Relaxed structures: I-42d CuBSe2(101) on F-43m SiGe(110)

3 cells of CuBSe2(101) on 4 of SiGe(110), with [13-1] along [1-1-1]; the film is strained by +0.6% and −1.1% in the plane and +0.4% along its normal. The learned potential PET-MAD placed the film on the substrate, for up to three pairs of terminations. DFT then relaxed up to 6 Å on each side of the interface, with the rest of the substrate held and the rest of the film rigid, and the same atoms of each slab alone.

The interface (24 B, 24 Cu, 48 Ge, 8 H, 48 Se and 48 Si atoms), relaxed in r2SCAN+rVV10:
200
Lattice="7.8213 5.5305 0 -7.8213 5.5305 0 0 0 56" pbc="T T F"
H 0.014 0.519 7.14
H -1.949 3.64 7.11
H 1.962 3.64 7.11
H -3.897 6.05 7.14
H 0.014 6.05 7.14
H 3.924 6.05 7.14
H -1.949 9.171 7.11
H 1.962 9.171 7.11
Si 0.007 1.399 8.347
Si -3.903 6.929 8.347
Si 0.007 6.929 8.347
Si 3.918 6.929 8.347
Ge -1.948 2.748 8.363
Ge 1.963 2.748 8.363
Ge -1.948 8.278 8.363
Ge 1.963 8.278 8.363
Si -5.86 4.153 10.282
Si -1.95 4.153 10.282
Si 1.961 4.153 10.282
Si 5.872 4.153 10.282
Ge -7.814 5.533 10.282
Ge -3.903 5.533 10.282
Ge 0.007 5.533 10.282
Ge 3.918 5.533 10.282
Si 0.003 1.384 12.235
Ge -1.952 2.767 12.237
Ge 1.959 2.766 12.237
Si -3.908 6.914 12.235
Si 0.003 6.914 12.235
Si 3.913 6.914 12.235
Ge -1.951 8.297 12.237
Ge 1.959 8.297 12.237
Ge 0 0 14.191
Si -5.866 4.148 14.191
Si -1.955 4.148 14.191
Si 1.955 4.148 14.191
Si 5.866 4.148 14.191
Ge -3.911 5.53 14.191
Ge 0 5.53 14.191
Ge 3.911 5.53 14.191
Si 0 1.383 16.146
Ge -1.955 2.765 16.146
Ge 1.955 2.765 16.146
Si -3.911 6.913 16.146
Si 0 6.913 16.146
Si 3.911 6.913 16.146
Ge -1.955 8.296 16.146
Ge 1.955 8.296 16.146
Ge 0 0 18.102
Si -5.866 4.148 18.102
Si -1.955 4.148 18.102
Si 1.955 4.148 18.102
Si 5.866 4.148 18.102
Ge -3.911 5.53 18.102
Ge 0 5.53 18.102
Ge 3.911 5.53 18.102
Si 0 1.383 20.057
Ge -1.955 2.765 20.057
Ge 1.955 2.765 20.057
Si -3.911 6.913 20.057
Si 0 6.913 20.057
Si 3.911 6.913 20.057
Ge -1.955 8.296 20.057
Ge 1.955 8.296 20.057
Ge 0 0 22.012
Si -5.866 4.148 22.012
Si -1.955 4.148 22.012
Si 1.955 4.148 22.012
Si 5.866 4.148 22.012
Ge -3.911 5.53 22.012
Ge 0 5.53 22.012
Ge 3.911 5.53 22.012
Si 0 1.383 23.968
Ge -1.955 2.765 23.968
Ge 1.955 2.765 23.968
Si -3.911 6.913 23.968
Si 0 6.913 23.968
Si 3.911 6.913 23.968
Ge -1.955 8.296 23.968
Ge 1.955 8.296 23.968
Si 1.932 4.216 25.835
Si -5.85 4.142 25.931
Ge 3.919 5.515 25.89
Ge -0.016 5.572 25.941
Si -1.959 9.667 25.913
Ge 0.004 11.024 25.888
Si -1.936 4.13 25.972
Ge -3.898 5.526 25.971
Ge 1.911 2.854 27.75
Si 0.045 1.339 27.816
Si 3.962 6.842 27.848
Ge -1.923 2.687 27.911
Si 0.031 6.922 27.944
Si -3.996 6.967 27.921
Ge 2.046 8.24 27.858
Ge -1.952 8.258 27.859
Si 5.55 4.138 29.746
Si 1.956 4.233 29.696
Si -5.656 4.068 29.826
Si -1.933 3.993 29.924
Ge -0.176 5.632 29.922
Ge -7.366 5.723 29.892
Ge 3.852 5.726 29.942
Ge -4.549 6.441 30.252
Cu 1.444 2.201 30.881
Cu -3.805 4.375 31.205
Cu -0.871 10.038 31.424
Se -0.775 2.703 31.649
Cu 0.91 4.481 31.747
Se -2.546 8.314 31.784
Se 2.241 8.317 31.845
Cu -0.737 6.557 32.029
Cu 4.063 6.662 32.096
Se 2.693 4.908 33.217
Se -2.557 4.958 33.18
Se 0.206 10.611 33.368
B -1.356 3.316 33.57
B 4.046 3.31 33.565
B 1.362 8.921 33.653
Se -4.932 7.156 33.945
Se 0.282 7.138 34.118
Se 5.386 7.103 34.104
B 1.343 5.436 34.737
B -3.896 5.508 34.681
B 6.535 5.461 34.746
Se 0.016 3.834 35.061
Se -5.13 3.88 35.129
Se 5.28 3.854 35.109
Cu 1.425 2.058 35.786
Cu -1.238 7.567 35.862
Cu 3.946 7.561 35.889
Se -2.815 5.907 36.433
Se -0.203 0.402 36.46
Se 2.395 5.883 36.464
Cu -1.28 4.194 37.017
Cu 3.934 4.194 37.017
Cu 1.327 9.725 37.017
Se -2.578 2.383 37.818
Se 2.636 2.383 37.818
Se 0.029 7.914 37.818
B -3.883 6.329 38.182
B 1.332 6.329 38.182
B 6.546 6.329 38.182
Se -4.951 4.631 38.761
Se 0.263 4.631 38.761
Se 5.477 4.631 38.761
B -3.883 2.933 39.345
B 1.331 2.933 39.345
B -1.276 8.464 39.345
Se 0.029 1.348 39.71
Se -2.578 6.878 39.71
Se 2.636 6.878 39.71
Cu -6.487 5.066 40.509
Cu -1.273 5.066 40.509
Cu 3.941 5.066 40.509
Se -2.812 3.359 41.086
Se 2.402 3.359 41.086
Se -0.205 8.89 41.086
Cu -1.28 1.648 41.661
Cu -3.887 7.178 41.661
Cu 1.327 7.178 41.661
Se -5.185 5.368 42.462
Se 0.029 5.368 42.462
Se 5.243 5.368 42.462
B -3.883 3.782 42.826
B 1.332 3.782 42.826
B -1.276 9.313 42.826
Se 0.263 2.085 43.405
Se -2.344 7.615 43.405
Se 2.87 7.615 43.405
B -6.486 5.909 43.979
B -1.272 5.909 43.979
B 3.942 5.909 43.979
Se -2.579 4.339 44.355
Se 2.635 4.339 44.355
Se 0.028 9.869 44.355
Cu -1.294 2.52 45.16
Cu -3.901 8.051 45.16
Cu 1.314 8.051 45.16
Se -5.429 6.321 45.713
Se -0.215 6.32 45.713
Se 4.999 6.321 45.713
Cu -3.818 4.706 46.342
Cu 1.396 4.706 46.342
Cu 6.61 4.706 46.342
Se 0.098 2.865 47.051
Se -2.509 8.396 47.051
Se 2.705 8.396 47.051
B 1.333 1.147 47.468
B -1.274 6.677 47.468
B 3.94 6.677 47.468
B -1.566 3.25 48.009
B 3.648 3.25 48.009
B 1.041 8.78 48.009
Se -2.364 5.073 48.204
Se 2.85 5.073 48.204
Se 0.243 10.603 48.204
Se -5.165 7.311 48.896
Se 0.049 7.311 48.896
Se 5.263 7.311 48.896

The strained slab of I-42d CuBSe2(101) alone (24 B, 24 Cu and 48 Se atoms), relaxed in r2SCAN+rVV10:
96
Lattice="7.8213 5.5305 0 -7.8213 5.5305 0 0 0 30.72" pbc="T T F"
Se -0.611 2.8 6.721
Se -3.218 8.33 6.721
Se 1.996 8.33 6.72
Cu -3.961 3.953 6.971
Cu 1.253 3.952 6.971
Cu -1.354 9.483 6.971
Cu 1.098 1.508 7.745
Cu -1.509 7.039 7.744
Cu 3.706 7.039 7.744
Se -2.494 4.943 8.327
Se 2.721 4.943 8.327
Se 0.114 10.473 8.327
B -1.199 3.301 8.632
B 4.015 3.301 8.632
B 1.409 8.832 8.631
Se -4.935 7.154 9.24
Se 0.279 7.154 9.239
Se 5.493 7.154 9.239
B -3.879 5.449 9.828
B 1.335 5.449 9.827
B 6.549 5.449 9.827
Se -5.159 3.861 10.197
Se 0.056 3.861 10.197
Se 5.27 3.861 10.197
Cu 1.352 2.045 10.977
Cu -1.255 7.575 10.977
Cu 3.959 7.575 10.977
Se -0.195 0.354 11.561
Se -2.802 5.885 11.561
Se 2.412 5.884 11.561
Cu -1.269 4.172 12.13
Cu 3.945 4.172 12.13
Cu 1.338 9.703 12.13
Se -2.567 2.362 12.931
Se 2.648 2.362 12.931
Se 0.041 7.892 12.931
B -3.871 6.307 13.295
B 1.343 6.307 13.295
B 6.557 6.307 13.295
Se -4.94 4.609 13.874
Se 0.274 4.609 13.874
Se 5.489 4.609 13.874
B -3.872 2.911 14.458
B 1.343 2.911 14.458
B -1.264 8.442 14.458
Se 0.041 1.326 14.823
Se -2.567 6.857 14.823
Se 2.648 6.857 14.823
Cu -6.476 5.044 15.622
Cu -1.262 5.045 15.622
Cu 3.952 5.045 15.622
Se -2.8 3.337 16.198
Se 2.414 3.337 16.198
Se -0.193 8.868 16.198
Cu -1.269 1.626 16.774
Cu -3.876 7.157 16.774
Cu 1.338 7.157 16.774
Se -5.174 5.346 17.575
Se 0.041 5.346 17.575
Se 5.255 5.346 17.575
B -3.871 3.76 17.939
B 1.343 3.76 17.939
B -1.264 9.291 17.939
Se 0.274 2.063 18.518
Se -2.333 7.593 18.518
Se 2.881 7.593 18.518
B -6.474 5.888 19.092
B -1.26 5.888 19.092
B 3.954 5.888 19.092
Se -2.567 4.317 19.468
Se 2.647 4.317 19.468
Se 0.04 9.848 19.468
Cu -1.282 2.499 20.273
Cu -3.889 8.029 20.273
Cu 1.325 8.029 20.273
Se -5.418 6.299 20.826
Se -0.203 6.299 20.826
Se 5.011 6.299 20.826
Cu -3.807 4.684 21.455
Cu 1.407 4.684 21.455
Cu 6.621 4.684 21.455
Se 0.109 2.843 22.164
Se -2.498 8.374 22.164
Se 2.716 8.374 22.164
B 1.344 1.125 22.581
B -1.263 6.655 22.581
B 3.951 6.655 22.581
B -1.555 3.228 23.122
B 3.66 3.228 23.122
B 1.052 8.759 23.122
Se -2.353 5.051 23.317
Se 2.861 5.051 23.317
Se 0.254 10.581 23.317
Se -5.154 7.289 24.009
Se 0.061 7.289 24.009
Se 5.275 7.289 24.009

The interface (24 B, 24 Cu, 48 Ge, 8 H, 48 Se and 48 Si atoms), relaxed in r2SCAN+rVV10:
200
Lattice="7.8213 5.5305 0 -7.8213 5.5305 0 0 0 56" pbc="T T F"
H -1.949 3.64 7.146
H 1.962 3.64 7.146
H -1.949 9.171 7.146
H 1.962 9.171 7.146
H 0.014 0.519 7.176
H -3.897 6.05 7.176
H 0.014 6.05 7.176
H 3.924 6.05 7.176
Si 0.007 1.399 8.383
Ge -1.948 2.748 8.399
Ge 1.963 2.748 8.399
Si -3.903 6.929 8.383
Si 0.007 6.929 8.383
Si 3.918 6.929 8.383
Ge -1.948 8.278 8.399
Ge 1.963 8.278 8.399
Si -5.86 4.153 10.318
Si -1.95 4.153 10.318
Si 1.961 4.153 10.318
Si 5.872 4.153 10.318
Ge -7.814 5.533 10.319
Ge -3.903 5.533 10.319
Ge 0.007 5.533 10.319
Ge 3.918 5.533 10.319
Si 0.003 1.384 12.271
Ge -1.952 2.767 12.273
Ge 1.959 2.766 12.273
Si -3.908 6.914 12.271
Si 0.003 6.914 12.271
Si 3.913 6.914 12.271
Ge -1.951 8.297 12.273
Ge 1.959 8.297 12.273
Ge 0 0 14.227
Si -5.866 4.148 14.227
Si -1.955 4.148 14.227
Si 1.955 4.148 14.227
Si 5.866 4.148 14.227
Ge -3.911 5.53 14.227
Ge 0 5.53 14.227
Ge 3.911 5.53 14.227
Si 0 1.383 16.182
Ge -1.955 2.765 16.182
Ge 1.955 2.765 16.182
Si -3.911 6.913 16.182
Si 0 6.913 16.182
Si 3.911 6.913 16.182
Ge -1.955 8.296 16.182
Ge 1.955 8.296 16.182
Ge 0 0 18.138
Si -5.866 4.148 18.138
Si -1.955 4.148 18.138
Si 1.955 4.148 18.138
Si 5.866 4.148 18.138
Ge -3.911 5.53 18.138
Ge 0 5.53 18.138
Ge 3.911 5.53 18.138
Si 0 1.383 20.093
Ge -1.955 2.765 20.093
Ge 1.955 2.765 20.093
Si -3.911 6.913 20.093
Si 0 6.913 20.093
Si 3.911 6.913 20.093
Ge -1.955 8.296 20.093
Ge 1.955 8.296 20.093
Ge 0 0 22.048
Si -5.866 4.148 22.048
Si -1.955 4.148 22.048
Si 1.955 4.148 22.048
Si 5.866 4.148 22.048
Ge -3.911 5.53 22.048
Ge 0 5.53 22.048
Ge 3.911 5.53 22.048
Si 0 1.383 24.004
Ge -1.955 2.765 24.004
Ge 1.955 2.765 24.004
Si -3.911 6.913 24.004
Si 0 6.913 24.004
Si 3.911 6.913 24.004
Ge -1.955 8.296 24.004
Ge 1.955 8.296 24.004
Si 5.877 4.189 25.889
Ge -3.927 5.459 25.92
Ge 3.91 5.525 25.932
Si 1.911 9.682 25.943
Ge -0.014 0.057 26.039
Si -1.933 4.109 26.033
Si 1.925 4.149 25.967
Ge -0.011 5.523 25.958
Si -4.023 7.049 27.697
Ge -1.991 8.219 27.707
Ge 2.016 8.2 27.805
Si 3.965 6.847 27.898
Si -0.009 6.941 27.899
Ge 1.844 2.817 27.963
Ge -1.961 2.782 28.083
Si -0.026 1.31 28.151
Si 5.645 4.13 29.501
Ge -3.947 5.591 29.496
Si 2.061 9.602 29.706
Si 2.151 4.316 29.804
Ge 0.076 5.537 29.836
Ge 3.995 5.757 29.99
Ge -0.055 10.67 30.007
Si -2.027 4.318 30.062
Se -1.75 8.431 31.523
Se 3.175 8.407 31.498
Se 0.354 2.494 31.559
B 1.874 3.68 31.683
B -3.019 4.204 31.878
B -0.689 10.224 32.005
Se -4.13 6.074 32.148
Se 0.826 6.167 32.272
Se 5.862 6.172 32.581
B -3.239 7.813 32.903
B 1.727 7.925 32.955
B -0.784 2.156 33.198
Se 3.137 3.684 33.268
Se 0.613 9.576 33.462
Se -1.988 3.801 33.553
Cu -0.642 5.692 34.042
Cu -5.716 5.77 33.99
Cu 4.292 5.573 34.194
Se -2.228 7.36 34.686
Se 2.852 7.351 34.68
Se 0.387 1.789 34.82
Cu 1.893 3.55 35.299
Cu -0.753 9.095 35.317
Cu -3.443 3.496 35.361
Se 5.738 5.349 36.098
Se -4.635 5.38 36.074
Se 0.56 5.357 36.076
B -3.323 6.947 36.448
B -0.737 1.388 36.485
B 1.848 6.937 36.461
Se -1.811 3.1 37.043
Se 3.403 3.1 37.043
Se 0.796 8.631 37.043
B -5.957 4.798 37.626
B -0.743 4.798 37.626
B 4.472 4.798 37.626
Se 0.563 0.853 37.992
Se -2.044 6.383 37.992
Se 3.17 6.383 37.992
Cu -3.347 2.665 38.791
Cu 1.867 2.665 38.791
Cu -0.74 8.195 38.791
Se -4.885 4.372 39.367
Se 0.329 4.372 39.367
Se 5.543 4.372 39.367
Cu -0.747 0.553 39.942
Cu -3.354 6.083 39.942
Cu 1.86 6.083 39.942
Se -2.045 2.364 40.743
Se 3.17 2.364 40.743
Se 0.563 7.894 40.743
B -0.742 3.949 41.107
B 4.472 3.949 41.107
B 1.865 9.479 41.107
Se -7.025 5.646 41.687
Se -1.811 5.646 41.687
Se 3.403 5.646 41.687
B 1.865 1.814 42.27
B -0.742 7.344 42.27
B 4.472 7.344 42.27
Se -4.652 3.399 42.635
Se 0.563 3.399 42.635
Se -2.044 8.93 42.635
Cu -3.347 5.211 43.434
Cu 1.867 5.211 43.434
Cu 7.082 5.211 43.434
Se -4.886 6.919 44.005
Se 0.328 6.919 44.005
Se 5.542 6.919 44.005
Cu -0.749 3.093 44.57
Cu -3.356 8.624 44.57
Cu 1.858 8.624 44.57
Se -2.034 4.901 45.38
Se 3.181 4.901 45.38
Se 0.574 10.431 45.38
B -5.962 6.491 45.74
B -0.748 6.491 45.74
B 4.467 6.491 45.74
Se 0.789 2.668 46.305
Se -1.818 8.199 46.305
Se 3.396 8.199 46.305
B -3.299 4.335 46.945
B 1.915 4.335 46.945
B -0.692 9.865 46.945
Se -4.584 5.995 47.248
Se 0.63 5.995 47.248
Se 5.844 5.995 47.248
Cu -0.998 2.554 47.809
Cu -3.606 8.085 47.809
Cu 1.609 8.085 47.809
Cu -6.045 4.974 48.585
Cu -0.831 4.974 48.585
Cu 4.383 4.974 48.585
Se -2.698 3.826 48.854
Se 2.516 3.826 48.854
Se -0.091 9.356 48.854

The strained slab of I-42d CuBSe2(101) alone (24 B, 24 Cu and 48 Se atoms), relaxed in r2SCAN+rVV10:
96
Lattice="7.8213 5.5305 0 -7.8213 5.5305 0 0 0 30.72" pbc="T T F"
Se 0.562 2.801 6.726
Se -2.045 8.331 6.725
Se 3.169 8.333 6.726
Se -4.439 6.081 7.404
Se 0.777 6.08 7.405
Se 5.991 6.08 7.405
B -3.656 4.252 7.641
B 1.557 4.25 7.642
B -1.05 9.78 7.641
B -0.748 2.148 8.148
B -3.355 7.678 8.148
B 1.859 7.679 8.148
Se -1.977 3.861 8.562
Se 3.237 3.86 8.562
Se 0.63 9.391 8.562
Cu -5.896 5.694 9.254
Cu -0.682 5.694 9.254
Cu 4.532 5.694 9.254
Se 0.31 1.787 9.895
Se -2.297 7.318 9.895
Se 2.917 7.318 9.895
Cu -3.372 3.526 10.428
Cu 1.842 3.526 10.428
Cu -0.765 9.057 10.428
Se -4.663 5.34 11.251
Se 0.551 5.34 11.251
Se 5.765 5.341 11.251
B -0.747 1.38 11.625
B -3.354 6.91 11.625
B 1.86 6.91 11.625
Se -1.826 3.084 12.197
Se 3.388 3.084 12.197
Se 0.781 8.614 12.197
B -5.972 4.782 12.781
B -0.758 4.782 12.781
B 4.456 4.782 12.781
Se 0.547 0.836 13.146
Se -2.06 6.367 13.146
Se 3.154 6.367 13.146
Cu -3.362 2.648 13.945
Cu 1.852 2.648 13.945
Cu -0.755 8.179 13.945
Se -4.901 4.356 14.521
Se 0.313 4.356 14.521
Se 5.528 4.355 14.521
Cu -3.369 6.067 15.097
Cu 1.845 6.067 15.097
Cu 7.059 6.067 15.097
Se -2.06 2.347 15.898
Se 3.154 2.347 15.898
Se 0.547 7.878 15.898
B -0.757 3.933 16.262
B 4.457 3.932 16.262
B 1.85 9.463 16.262
Se -7.04 5.63 16.841
Se -1.826 5.63 16.841
Se 3.388 5.63 16.841
B 1.849 1.797 17.425
B -0.758 7.328 17.425
B 4.456 7.328 17.425
Se -4.667 3.383 17.79
Se 0.547 3.383 17.79
Se -2.06 8.913 17.79
Cu -3.362 5.195 18.589
Cu 1.852 5.195 18.589
Cu 7.066 5.195 18.589
Se -4.901 6.902 19.16
Se 0.313 6.902 19.16
Se 5.527 6.902 19.16
Cu -0.765 3.077 19.725
Cu -3.372 8.607 19.725
Cu 1.842 8.607 19.725
Se -2.049 4.885 20.535
Se 3.165 4.885 20.535
Se 0.558 10.415 20.535
B -5.977 6.474 20.895
B -0.763 6.474 20.895
B 4.451 6.474 20.895
Se 0.773 2.652 21.46
Se -1.834 8.182 21.46
Se 3.381 8.182 21.46
B -3.314 4.319 22.1
B 1.9 4.319 22.1
B -0.707 9.849 22.1
Se -4.6 5.979 22.402
Se 0.614 5.979 22.402
Se 5.829 5.979 22.402
Cu -1.014 2.538 22.963
Cu -3.621 8.068 22.963
Cu 1.593 8.068 22.963
Cu -6.061 4.958 23.739
Cu -0.846 4.958 23.739
Cu 4.368 4.958 23.739
Se -2.713 3.809 24.008
Se 2.501 3.809 24.008
Se -0.106 9.34 24.008
